Computed properties of Ca3W2As6 (I4/mmm)

This crystal was derived from Ca3W2N6 (C2; itself a constructed crystal) by replacing N by As.

How was it computed?
The geometry is from r2SCAN (our DFT code, 500 eV cutoff) under symmetry constraints. Values from the hybrid HSE06 (our DFT code) and PBEsol (our DFT code) follow a separate relaxation.

Computing times, on virtual CPUs of a shared AMD EPYC server
Method | k-points | One run
r2SCAN (our DFT code) | 7×7×7 | 1.7 min on 1 CPU
PBEsol (our DFT code) | 7×7×7 | 62 s on 1 CPU
MS0 (VASP) | 7×7×7 | not given
LAK (VASP) | 7×7×7 | not given
HSE06 (our DFT code) | 7×7×7 | 68 s on 16 CPUs
One run is the wall time to compute the 11-atom cell from scratch, at fixed geometry with those k-points, plus any analysis of its bands, orbitals and charges, which differs between methods.

A machine-learned potential finds that this structure, once disturbed, distorts and gains at least 24 meV per atom. HSE06 tends to make a metal's bands too wide and its moments too large, so a GGA is often nearer to measurement. The density of states is a broadened average over interpolated bands, and can be 20% or more from the value at the Fermi level itself.

Where are the atoms?
The crystal is tetragonal (I4/mmm). Its primitive cell in POSCAR format:
Ca3W2As6
1.0
0.8904 0 -4.5575
0 -4.6436 0
-12.7993 2.3218 -0.135
As Ca W
6 3 2
Direct
0.9167 0.4221 0.8335
0.0833 0.5887 0.1665
0.4167 0.9221 0.8335
0.5833 0.0887 0.1665
0.2892 0.2946 0.5785
0.7108 0.7162 0.4215
0 0.0054 0
0.8275 0.8329 0.655
0.1725 0.1779 0.345
0.3808 0.3862 0.7616
0.6192 0.6246 0.2384

What is known of its stability?
At 0 K, r2SCAN finds it unstable, with imaginary vibration at the zone centre (down to 137i cm⁻¹).

What does the calculation predict?
Property | Method and value
Formation energy (eV/atom) | r2SCAN gives −0.518, HSE06 gives −0.423, PBEsol gives −0.394
Volume per atom (Å³) | r2SCAN gives 24.68, HSE06 gives 24.65, PBEsol gives 23.96
Density of states within 0.4 eV of E_F (states/eV per atom) | r2SCAN gives 0.54, HSE06 gives 0.46, PBEsol gives 0.53
Highest phonon at Γ (cm⁻¹) | r2SCAN gives 322, HSE06 gives 329, PBEsol gives 314

It has no band gap in r2SCAN, and the states at the Fermi level are mainly W d and As p. It has none in HSE06 either.